Relaxed structures: Fd-3m YNi2(110) on I41md NbAs(001)

2 cells of YNi2(110) on 6 of NbAs(001), with [001] along [010]; the film is strained by +3.2% and −2.7% in the plane and +0.4% along its normal. The learned potential PET-MAD placed the film on the substrate, for up to three pairs of terminations. DFT then relaxed up to 6 Å on each side of the interface, with the rest of the substrate held and the rest of the film rigid, and the same atoms of each slab alone.

The interface (24 As, 24 Nb, 40 Ni and 20 Y atoms), relaxed in r2SCAN+rVV10:
108
Lattice="6.9071 0 0 0 10.3606 0 0 0 35.84" pbc="T T F"
As 1.724 1.72 6.73
As 5.178 1.72 6.73
As 1.724 5.173 6.73
As 5.178 5.173 6.73
As 1.724 8.627 6.73
As 5.178 8.627 6.73
Nb 0 3.447 7.654
Nb 3.454 3.447 7.654
Nb 0 6.901 7.654
Nb 3.454 6.901 7.654
Nb 0 10.354 7.654
Nb 3.454 10.354 7.654
As 0.001 1.72 9.653
As 3.454 1.72 9.653
As 0.001 5.173 9.653
As 3.454 5.173 9.653
As 0.001 8.627 9.653
As 3.454 8.627 9.653
Nb 1.728 3.448 10.626
Nb 5.182 3.448 10.626
Nb 1.728 6.902 10.626
Nb 5.182 6.902 10.626
Nb 1.728 10.355 10.626
Nb 5.182 10.355 10.626
As 0.006 0 12.572
As 3.447 0 12.579
As 0.005 3.474 12.583
As 3.451 3.473 12.588
As 0.005 6.897 12.586
As 3.45 6.898 12.591
Nb 5.191 1.73 13.536
Nb 1.719 1.759 13.54
Nb 5.181 5.189 13.547
Nb 1.721 8.609 13.544
Nb 5.191 8.634 13.548
Nb 1.718 5.187 13.615
As 1.667 0.012 15.431
As 5.249 0.004 15.515
As 5.229 3.429 15.492
As 5.224 6.949 15.526
As 1.684 3.486 15.619
As 1.688 6.879 15.64
Nb 3.446 1.692 16.246
Nb 3.433 8.696 16.264
Nb 3.535 5.177 16.375
Nb 0.033 1.711 16.526
Nb 0.057 8.675 16.543
Nb 6.746 5.18 16.645
Ni 1.706 0.079 17.883
Ni 5.115 2.877 17.909
Ni 5.094 7.672 17.934
Ni 1.805 5.327 18.14
Y 4.476 0.097 18.759
Y 2.4 2.769 18.868
Y 2.421 7.837 18.979
Ni 6.869 1.435 19.07
Ni 6.895 4.045 19.14
Ni 6.887 6.548 19.146
Ni 6.861 9.13 19.077
Y 4.449 5.275 19.215
Ni 1.7 0.112 20.315
Ni 5.14 2.693 20.358
Ni 5.134 7.886 20.375
Ni 1.709 5.297 20.481
Y 5.953 0.122 21.556
Ni 3.416 1.407 21.553
Y 0.86 2.663 21.584
Ni 3.437 3.989 21.624
Ni 3.431 6.601 21.632
Y 0.825 7.927 21.615
Ni 3.41 9.183 21.567
Y 6.092 5.288 21.71
Ni 1.686 0.12 22.841
Ni 5.158 2.688 22.858
Ni 1.726 5.295 22.915
Ni 5.148 7.907 22.869
Y 4.274 0.119 24.123
Ni 6.88 1.411 24.122
Y 2.574 2.71 24.123
Ni 6.88 4.002 24.123
Y 4.274 5.3 24.123
Ni 6.88 6.591 24.122
Y 2.574 7.89 24.123
Ni 6.88 9.183 24.123
Ni 1.726 0.118 25.375
Ni 5.125 2.708 25.378
Ni 1.726 5.298 25.375
Ni 5.125 7.888 25.378
Y 6.023 0.118 26.56
Y 0.829 2.708 26.561
Y 6.023 5.298 26.56
Y 0.829 7.888 26.561
Ni 3.423 1.411 26.697
Ni 3.427 4.003 26.697
Ni 3.423 6.591 26.697
Ni 3.427 9.183 26.697
Ni 5.048 2.705 27.95
Ni 5.048 7.885 27.95
Ni 1.802 0.115 27.952
Ni 1.802 5.296 27.952
Ni 6.881 1.41 28.838
Ni 6.876 4.001 28.838
Ni 6.881 6.59 28.838
Ni 6.876 9.181 28.838
Y 4.473 0.12 29.215
Y 2.375 2.71 29.218
Y 4.473 5.3 29.215
Y 2.375 7.89 29.218

The slab of I41md NbAs(001) alone (24 As and 24 Nb atoms), relaxed in r2SCAN+rVV10:
48
Lattice="6.9071 0 0 0 10.3606 0 0 0 23.04" pbc="T T F"
As 1.724 1.72 6.744
As 5.178 1.72 6.744
As 1.724 5.173 6.744
As 5.178 5.173 6.744
As 1.724 8.627 6.744
As 5.178 8.627 6.744
Nb 0 3.447 7.668
Nb 3.454 3.447 7.668
Nb 0 6.901 7.668
Nb 3.454 6.901 7.668
Nb 0 10.354 7.668
Nb 3.454 10.354 7.668
As 0.001 1.72 9.667
As 3.454 1.72 9.667
As 0.001 5.173 9.667
As 3.454 5.173 9.667
As 0.001 8.627 9.667
As 3.454 8.627 9.667
Nb 1.728 3.448 10.64
Nb 5.182 3.448 10.64
Nb 1.728 6.902 10.64
Nb 5.182 6.902 10.64
Nb 1.728 10.355 10.64
Nb 5.182 10.355 10.64
As 3.46 0.002 12.601
As 6.904 0.004 12.596
As 3.462 3.446 12.617
As 6.903 3.445 12.611
As 3.46 6.897 12.597
As 6.904 6.895 12.592
Nb 1.731 1.725 13.588
Nb 5.179 1.721 13.618
Nb 1.731 5.171 13.579
Nb 5.179 5.173 13.608
Nb 1.731 8.63 13.551
Nb 5.179 8.632 13.577
As 1.766 6.913 15.517
As 1.781 10.334 15.537
As 1.805 3.459 15.615
As 5.135 6.926 15.565
As 5.124 10.33 15.601
As 5.097 3.45 15.671
Nb 0.018 1.716 16.179
Nb 0.004 5.181 16.2
Nb 0.026 8.627 16.252
Nb 3.424 1.67 16.478
Nb 3.438 5.25 16.476
Nb 3.42 8.605 16.476

The strained slab of Fd-3m YNi2(110) alone (40 Ni and 20 Y atoms), relaxed in r2SCAN+rVV10:
60
Lattice="6.9071 0 0 0 10.3606 0 0 0 25.6" pbc="T T F"
Ni 1.668 0.144 7.215
Ni 5.175 2.734 7.215
Ni 1.668 5.324 7.215
Ni 5.175 7.915 7.215
Y 4.417 0.144 7.926
Y 2.426 2.734 7.928
Y 4.417 5.325 7.927
Y 2.425 7.915 7.926
Ni 6.875 1.439 8.386
Ni 6.875 4.029 8.386
Ni 6.875 6.619 8.386
Ni 6.875 9.21 8.386
Ni 1.743 0.144 9.503
Ni 5.1 2.734 9.504
Ni 1.743 5.324 9.504
Ni 5.1 7.914 9.504
Y 5.982 0.144 10.731
Ni 3.421 1.439 10.702
Y 0.86 2.734 10.731
Ni 3.421 4.029 10.702
Y 5.982 5.324 10.732
Ni 3.421 6.62 10.702
Y 0.86 7.914 10.731
Ni 3.421 9.21 10.702
Ni 1.703 0.144 11.982
Ni 5.139 2.734 11.984
Ni 1.703 5.324 11.982
Ni 5.139 7.915 11.984
Y 4.27 0.146 13.241
Ni 6.876 1.438 13.241
Y 2.57 2.736 13.241
Ni 6.875 4.029 13.241
Y 4.27 5.327 13.241
Ni 6.876 6.618 13.241
Y 2.57 7.917 13.241
Ni 6.875 9.21 13.241
Ni 1.722 0.144 14.494
Ni 5.121 2.735 14.497
Ni 1.722 5.325 14.494
Ni 5.121 7.915 14.497
Y 6.018 0.145 15.679
Y 0.825 2.735 15.68
Y 6.018 5.325 15.679
Y 0.825 7.915 15.68
Ni 3.419 1.438 15.816
Ni 3.423 4.029 15.816
Ni 3.419 6.618 15.816
Ni 3.423 9.21 15.816
Ni 1.797 0.142 17.071
Ni 5.043 2.732 17.069
Ni 1.797 5.323 17.071
Ni 5.043 7.912 17.069
Ni 6.877 1.437 17.957
Ni 6.872 4.028 17.957
Ni 6.877 6.617 17.957
Ni 6.872 9.208 17.957
Y 4.468 0.147 18.334
Y 2.37 2.737 18.336
Y 4.468 5.327 18.334
Y 2.37 7.917 18.336

The interface (24 As, 24 Nb, 40 Ni and 20 Y atoms), relaxed in r2SCAN+rVV10:
108
Lattice="6.9071 0 0 0 10.3606 0 0 0 38.4" pbc="T T F"
As 1.724 1.72 7.644
As 5.178 1.72 7.644
As 1.724 5.173 7.644
As 5.178 5.173 7.644
As 1.724 8.627 7.644
As 5.178 8.627 7.644
Nb 0 3.447 8.568
Nb 3.454 3.447 8.568
Nb 0 6.901 8.568
Nb 3.454 6.901 8.568
Nb 0 10.354 8.568
Nb 3.454 10.354 8.568
As 0.001 1.72 10.567
As 3.454 1.72 10.567
As 0.001 5.173 10.567
As 3.454 5.173 10.567
As 0.001 8.627 10.567
As 3.454 8.627 10.567
Nb 1.728 3.448 11.54
Nb 5.182 3.448 11.54
Nb 1.728 6.902 11.54
Nb 5.182 6.902 11.54
Nb 1.728 10.355 11.54
Nb 5.182 10.355 11.54
As 3.463 3.449 13.494
As 6.903 3.449 13.484
As 3.461 6.912 13.506
As 6.901 6.914 13.496
As 3.461 10.347 13.506
As 6.901 10.344 13.496
Nb 1.714 1.715 14.452
Nb 5.197 1.702 14.468
Nb 1.714 5.184 14.452
Nb 5.197 5.196 14.468
Nb 1.721 8.629 14.458
Nb 5.193 8.629 14.529
As 1.632 3.449 16.401
As 5.265 3.45 16.416
As 1.649 6.902 16.428
As 1.649 10.358 16.428
As 5.224 6.928 16.547
As 5.224 10.331 16.547
Nb 3.455 1.784 17.103
Nb 3.455 5.114 17.104
Nb 3.373 8.63 17.268
Nb 6.896 1.754 17.479
Nb 6.896 5.145 17.48
Nb 0.065 8.63 17.602
Ni 1.974 0.66 18.794
Ni 1.974 6.243 18.794
Y 4.721 0.562 19.612
Y 4.721 6.34 19.612
Y 2.724 3.451 19.662
Ni 0.21 2.158 19.907
Ni 0.21 4.748 19.908
Ni 0.166 7.39 19.977
Ni 0.166 9.876 19.976
Y 2.553 8.632 20.072
Ni 5.421 3.453 21.13
Ni 1.929 0.884 21.184
Ni 1.929 6.022 21.184
Ni 5.362 8.633 21.247
Ni 3.654 2.154 22.34
Ni 3.654 4.753 22.34
Y 6.185 0.921 22.375
Y 1.115 3.453 22.386
Y 6.185 5.985 22.376
Ni 3.617 7.329 22.414
Ni 3.617 9.939 22.414
Y 0.936 8.634 22.553
Ni 5.35 3.454 23.644
Ni 1.907 0.881 23.662
Ni 1.907 6.026 23.662
Ni 5.309 8.634 23.703
Y 4.48 0.866 24.927
Ni 0.179 2.157 24.927
Y 2.78 3.456 24.927
Ni 0.178 4.749 24.927
Y 4.48 6.046 24.927
Ni 0.179 7.337 24.927
Y 2.78 8.636 24.927
Ni 0.178 9.929 24.927
Ni 1.921 0.864 26.145
Ni 1.921 6.044 26.145
Ni 5.35 3.455 26.186
Ni 5.35 8.635 26.186
Y 6.211 0.864 27.406
Y 1.067 3.454 27.414
Y 6.211 6.044 27.406
Y 1.067 8.635 27.414
Ni 3.642 2.164 27.474
Ni 3.644 4.743 27.474
Ni 3.642 7.344 27.474
Ni 3.644 9.923 27.474
Ni 1.956 0.863 28.597
Ni 1.956 6.043 28.597
Ni 5.258 3.453 28.758
Ni 5.258 8.634 28.758
Ni 0.181 2.166 29.707
Ni 0.178 4.74 29.706
Ni 0.181 7.346 29.707
Ni 0.178 9.92 29.706
Y 4.649 0.865 30.122
Y 4.649 6.046 30.122
Y 2.567 3.455 30.229
Y 2.567 8.635 30.229
Ni 1.931 0.862 30.864
Ni 1.931 6.043 30.864

The strained slab of Fd-3m YNi2(110) alone (40 Ni and 20 Y atoms), relaxed in r2SCAN+rVV10:
60
Lattice="6.9071 0 0 0 10.3606 0 0 0 25.6" pbc="T T F"
Ni 1.894 0.866 6.818
Ni 1.894 6.048 6.818
Y 2.561 3.457 7.537
Y 2.567 8.637 7.542
Y 4.608 0.87 7.631
Y 4.608 6.045 7.631
Ni 0.17 2.167 8.011
Ni 0.17 4.747 8.011
Ni 0.17 7.348 8.011
Ni 0.17 9.927 8.011
Ni 5.264 3.456 8.955
Ni 5.264 8.637 8.955
Ni 1.942 0.867 9.091
Ni 1.942 6.047 9.091
Ni 3.636 2.171 10.235
Ni 3.636 4.742 10.235
Ni 3.636 7.351 10.236
Ni 3.636 9.923 10.236
Y 6.205 0.866 10.319
Y 1.056 3.457 10.325
Y 6.204 6.047 10.319
Y 1.057 8.637 10.325
Ni 5.346 3.457 11.533
Ni 5.346 8.637 11.533
Ni 1.934 0.867 11.554
Ni 1.934 6.047 11.554
Y 4.483 0.869 12.809
Ni 0.182 2.16 12.808
Y 2.783 3.459 12.809
Ni 0.181 4.752 12.809
Y 4.483 6.049 12.809
Ni 0.182 7.34 12.808
Y 2.783 8.639 12.809
Ni 0.181 9.932 12.809
Ni 1.924 0.867 14.026
Ni 1.924 6.047 14.026
Ni 5.352 3.458 14.067
Ni 5.352 8.638 14.067
Y 6.213 0.867 15.287
Y 1.07 3.457 15.295
Y 6.213 6.047 15.287
Y 1.07 8.638 15.295
Ni 3.645 2.167 15.355
Ni 3.647 4.746 15.356
Ni 3.645 7.347 15.355
Ni 3.647 9.926 15.356
Ni 1.959 0.865 16.478
Ni 1.959 6.046 16.478
Ni 5.26 3.456 16.639
Ni 5.26 8.636 16.639
Ni 0.184 2.169 17.588
Ni 0.181 4.743 17.587
Ni 0.184 7.349 17.588
Ni 0.181 9.923 17.587
Y 4.652 0.868 18.003
Y 4.652 6.048 18.003
Y 2.57 3.458 18.11
Y 2.57 8.638 18.11
Ni 1.934 0.865 18.745
Ni 1.934 6.046 18.745

The interface (24 As, 24 Nb, 40 Ni and 20 Y atoms), relaxed in r2SCAN+rVV10:
108
Lattice="6.9071 0 0 0 10.3606 0 0 0 35.84" pbc="T T F"
As 1.724 1.72 6.626
As 5.178 1.72 6.626
As 1.724 5.173 6.626
As 5.178 5.173 6.626
As 1.724 8.627 6.626
As 5.178 8.627 6.626
Nb 0 3.447 7.55
Nb 3.454 3.447 7.55
Nb 0 6.901 7.55
Nb 3.454 6.901 7.55
Nb 0 10.354 7.55
Nb 3.454 10.354 7.55
As 0.001 1.72 9.549
As 3.454 1.72 9.549
As 0.001 5.173 9.549
As 3.454 5.173 9.549
As 0.001 8.627 9.549
As 3.454 8.627 9.549
Nb 1.728 3.448 10.522
Nb 5.182 3.448 10.522
Nb 1.728 6.902 10.522
Nb 5.182 6.902 10.522
Nb 1.728 10.355 10.522
Nb 5.182 10.355 10.522
As 0.011 3.461 12.478
As 3.443 3.455 12.483
As 0.006 6.901 12.489
As 3.448 6.901 12.476
As 0.011 10.341 12.478
As 3.443 10.347 12.483
Nb 5.18 1.721 13.41
Nb 5.181 5.186 13.437
Nb 5.182 8.616 13.437
Nb 1.717 1.72 13.469
Nb 1.732 5.192 13.493
Nb 1.733 8.61 13.492
As 5.23 0.009 15.369
As 5.23 3.432 15.37
As 5.036 6.901 15.42
As 1.692 3.488 15.457
As 1.837 6.901 15.527
As 1.692 10.314 15.457
Nb 3.437 1.72 16.122
Nb 6.82 5.261 16.262
Nb 6.821 8.541 16.26
Nb 6.864 1.72 16.387
Nb 3.555 5.015 16.504
Nb 3.555 8.786 16.505
Ni 5.351 0.196 17.982
Ni 5.35 3.238 17.982
Ni 5.419 5.721 18.307
Ni 5.42 8.072 18.305
Y 1.183 3.821 18.429
Y 1.182 9.975 18.429
Y 2.16 6.899 18.497
Y 3.292 1.715 18.833
Ni 3.592 4.446 19.54
Ni 3.592 9.345 19.54
Ni 6.875 1.717 19.583
Ni 6.873 6.895 19.825
Y 6.12 4.35 20.759
Y 6.12 9.44 20.758
Y 4.341 6.895 20.862
Ni 1.875 0.432 20.951
Ni 1.875 2.998 20.951
Ni 1.793 5.57 20.952
Ni 1.793 8.222 20.952
Y 4.634 1.714 21.223
Ni 3.573 4.31 22.149
Ni 3.573 9.481 22.149
Ni 0.173 1.715 22.181
Ni 0.086 6.896 22.225
Ni 5.264 0.42 23.443
Y 2.659 1.717 23.443
Ni 5.265 3.009 23.442
Y 0.959 4.308 23.443
Ni 5.264 5.6 23.443
Y 2.659 6.898 23.443
Ni 5.265 8.189 23.442
Y 0.959 9.488 23.443
Ni 0.088 1.716 24.672
Ni 3.534 4.306 24.673
Ni 0.088 6.896 24.672
Ni 3.534 9.486 24.673
Ni 1.812 0.42 25.962
Y 4.371 1.716 25.956
Ni 1.81 3.009 25.96
Y 6.157 4.306 25.957
Ni 1.812 5.6 25.962
Y 4.371 6.897 25.956
Ni 1.81 8.19 25.96
Y 6.157 9.487 25.957
Ni 0.147 1.716 27.137
Ni 3.474 4.305 27.138
Ni 0.147 6.896 27.137
Ni 3.474 9.485 27.138
Ni 5.263 0.421 28.276
Ni 5.266 3.01 28.277
Ni 5.263 5.602 28.276
Ni 5.266 8.191 28.277
Y 2.827 1.717 28.81
Y 0.795 4.306 28.811
Y 2.827 6.897 28.81
Y 0.795 9.486 28.811
Ni 0.062 1.713 29.421
Ni 3.564 4.305 29.424
Ni 0.062 6.894 29.421
Ni 3.564 9.485 29.424

The strained slab of Fd-3m YNi2(110) alone (40 Ni and 20 Y atoms), relaxed in r2SCAN+rVV10:
60
Lattice="6.9071 0 0 0 10.3606 0 0 0 25.6" pbc="T T F"
Y 2.79 1.71 7.269
Y 0.699 4.3 7.266
Y 2.787 6.892 7.269
Y 0.697 9.483 7.264
Ni 5.198 0.417 7.61
Ni 5.198 3.007 7.61
Ni 5.198 5.598 7.61
Ni 5.197 8.188 7.61
Ni 0.101 1.712 8.513
Ni 3.388 4.303 8.514
Ni 0.101 6.893 8.513
Ni 3.387 9.483 8.514
Ni 1.745 0.418 9.765
Ni 1.744 3.008 9.765
Ni 1.744 5.598 9.765
Ni 1.744 8.189 9.765
Y 4.346 1.714 9.91
Y 6.051 4.305 9.909
Y 4.344 6.894 9.91
Y 6.051 9.484 9.908
Ni 0.055 1.713 11.088
Ni 3.434 4.304 11.089
Ni 0.054 6.894 11.088
Ni 3.434 9.484 11.089
Ni 5.198 0.418 12.362
Y 2.593 1.716 12.362
Ni 5.199 3.007 12.361
Y 0.893 4.306 12.362
Ni 5.198 5.598 12.362
Y 2.593 6.896 12.362
Ni 5.199 8.187 12.361
Y 0.893 9.486 12.362
Ni 0.022 1.714 13.591
Ni 3.468 4.304 13.592
Ni 0.022 6.894 13.591
Ni 3.468 9.485 13.592
Ni 1.745 0.418 14.88
Y 4.305 1.714 14.875
Ni 1.744 3.007 14.879
Y 6.091 4.304 14.876
Ni 1.745 5.598 14.88
Y 4.305 6.895 14.875
Ni 1.744 8.188 14.879
Y 6.091 9.485 14.876
Ni 0.081 1.714 16.055
Ni 3.408 4.303 16.057
Ni 0.081 6.894 16.055
Ni 3.408 9.483 16.057
Ni 5.196 0.419 17.194
Ni 5.199 3.009 17.196
Ni 5.196 5.6 17.194
Ni 5.199 8.189 17.196
Y 2.761 1.715 17.729
Y 0.729 4.304 17.73
Y 2.761 6.895 17.729
Y 0.729 9.484 17.73
Ni 6.903 1.711 18.34
Ni 3.498 4.303 18.343
Ni 6.903 6.892 18.34
Ni 3.498 9.483 18.343
